Relaxed surfaces of TlFeSe2 (C2/m)

Miller indices refer to the conventional cell with roughly a = 12.2 Å, b = 5.6 Å, c = 7.2 Å, beta = 118.1°. A slab's termination, or an adsorbate's site, needn't be the most stable one. Unless it was free, the lattice is the bulk crystal's, which may come from another functional.

A (001) slab (8 Fe, 16 Se and 8 Tl atoms), relaxed in r2SCAN:
32
Lattice="5.5806 0 0 0 12.3378 0 0 0 25.2839" pbc="T T F"
Tl 2.79 5.99 7.396
Tl 0 12.159 7.396
Se 0 3.118 7.647
Se 2.79 9.287 7.647
Se 2.79 0.775 8.971
Se 0 6.944 8.971
Fe 1.393 2.621 9.462
Fe 4.187 2.621 9.462
Fe 1.397 8.79 9.462
Fe 4.184 8.79 9.462
Se 2.79 4.44 10.055
Se 0 10.609 10.055
Se 0 2.121 11.299
Se 2.79 8.29 11.299
Tl 0 5.318 11.787
Tl 2.79 11.487 11.787
Tl 2.79 2.557 13.497
Tl 0 8.726 13.497
Se 2.79 5.754 13.985
Se 0 11.923 13.985
Se 0 3.435 15.229
Se 2.79 9.604 15.229
Fe 1.397 5.254 15.822
Fe 4.184 5.254 15.822
Fe 1.393 11.423 15.822
Fe 4.187 11.423 15.822
Se 2.79 0.931 16.313
Se 0 7.1 16.313
Se 2.79 4.757 17.637
Se 0 10.926 17.637
Tl 0 1.885 17.888
Tl 2.79 8.054 17.888

A (20-1) slab (4 Fe, 8 Se and 4 Tl atoms), relaxed in r2SCAN:
16
Lattice="5.5806 0 0 -2.7903 6.843 0 0 0 23.3214" pbc="T T F"
Se 0.015 1.299 7.381
Tl 2.806 3.418 7.577
Se 0.013 5.425 7.586
Fe 1.403 0.051 8.787
Fe 4.206 0.05 8.785
Se 2.805 1.476 10.045
Se 2.803 5.615 10.229
Tl 0.018 3.759 10.44
Tl -0.018 0.718 12.882
Se -0.013 5.705 13.093
Se 2.775 3 13.276
Fe -1.403 4.426 14.535
Fe 1.375 4.426 14.537
Tl 2.774 1.059 15.744
Se 2.777 5.895 15.735
Se -0.015 3.177 15.941

A (10-1) slab (12 Fe, 24 Se and 12 Tl atoms), relaxed in r2SCAN:
48
Lattice="5.5806 0 0 0 21.6583 0 0 0 25.147" pbc="T T F"
Se 0 5.985 7.261
Se 0 16.814 7.261
Se 2.79 8.44 8.41
Se 2.79 19.269 8.41
Tl 0 3.295 8.795
Tl 0 14.125 8.795
Fe 1.406 6.642 9.003
Fe 4.175 6.642 9.003
Fe 1.406 17.472 9.003
Fe 4.175 17.472 9.003
Tl 0 10.027 9.609
Tl 0 20.856 9.609
Se 2.79 4.83 9.658
Se 2.79 15.659 9.658
Se 2.79 1.038 10.766
Se 0 7.242 10.831
Se 2.79 11.867 10.766
Se 0 18.072 10.831
Se 0 3.445 12.031
Se 0 14.274 12.031
Tl 2.79 8.862 12.308
Tl 2.79 19.691 12.308
Fe 1.399 1.62 12.573
Fe 4.181 1.62 12.573
Fe 1.399 12.449 12.573
Fe 4.181 12.449 12.573
Tl 2.79 5.207 12.839
Tl 2.79 16.036 12.839
Se 0 10.624 13.116
Se 0 21.453 13.116
Se 0 6.827 14.316
Se 0 17.656 14.316
Se 2.79 2.202 14.381
Se 2.79 13.031 14.381
Tl 0 4.042 15.538
Se 2.79 9.239 15.489
Tl 0 14.871 15.538
Se 2.79 20.068 15.489
Fe 1.406 7.427 16.144
Fe 4.175 7.427 16.144
Fe 1.406 18.256 16.144
Fe 4.175 18.256 16.144
Tl 0 10.774 16.352
Tl 0 21.603 16.352
Se 2.79 5.629 16.737
Se 2.79 16.458 16.737
Se 0 8.084 17.886
Se 0 18.913 17.886

A (100) slab (8 Fe, 16 Se and 8 Tl atoms), relaxed in r2SCAN:
32
Lattice="5.5806 0 0 0 14.4906 0 0 0 23.6102" pbc="T T F"
Tl 0 2.693 7.246
Se 0 6.894 7.226
Tl 0 9.939 7.246
Se 0 14.14 7.226
Se 2.79 1.897 8.767
Se 2.79 9.142 8.767
Fe 1.395 0.006 9.086
Fe 4.186 0.006 9.086
Fe 1.395 7.251 9.086
Fe 4.186 7.251 9.086
Se 2.79 5.424 9.524
Se 2.79 12.669 9.524
Se 0 0.393 10.963
Se 0 7.638 10.963
Tl 0 3.678 11.093
Tl 0 10.924 11.093
Tl 2.79 6.584 12.517
Tl 2.79 13.83 12.517
Se 2.79 2.625 12.647
Se 2.79 9.87 12.647
Se 0 4.839 14.087
Se 0 12.084 14.087
Fe 1.395 3.012 14.524
Fe 4.185 3.012 14.524
Fe 1.395 10.257 14.524
Fe 4.185 10.257 14.524
Se 0 1.12 14.844
Se 0 8.366 14.844
Tl 2.79 0.324 16.364
Se 2.79 3.368 16.385
Tl 2.79 7.569 16.364
Se 2.79 10.614 16.385
